Relaxed surfaces of AcFe9Si4 (R-3m)

Miller indices refer to the conventional cell with roughly a = 4.0 Å, c = 41.6 Å. A slab's termination, or an adsorbate's site, needn't be the most stable one. Unless it was free, the lattice is the bulk crystal's, which may come from another functional.

A (0001) slab with Ac beyond the crystal's formula (Ac3Fe18Si8), relaxed in r2SCAN:
29
Lattice="3.9936 0 0 -1.9968 3.4586 0 0 0 43.5579" pbc="T T F"
Ac 0 0 8.098
Si 1.997 1.153 10.158
Fe 0 2.306 10.703
Fe 0 0 11.543
Fe 1.997 1.153 12.452
Si 0 2.306 13.172
Fe 0 0 14.043
Fe 1.997 1.153 14.835
Fe 0 2.306 15.645
Si 0 0 16.525
Fe 1.997 1.153 17.21
Fe 0 2.306 18.131
Fe 0 0 18.983
Si 1.997 1.153 19.514
Ac 0 2.306 21.779
Si 0 0 24.045
Fe 1.997 1.153 24.575
Fe 0 2.306 25.427
Fe 0 0 26.348
Si 1.997 1.153 27.033
Fe 0 2.306 27.913
Fe 0 0 28.723
Fe 1.997 1.153 29.515
Si 0 2.306 30.386
Fe 0 0 31.106
Fe 1.997 1.153 32.015
Fe 0 2.306 32.855
Si 0 0 33.4
Ac 1.997 1.153 35.46
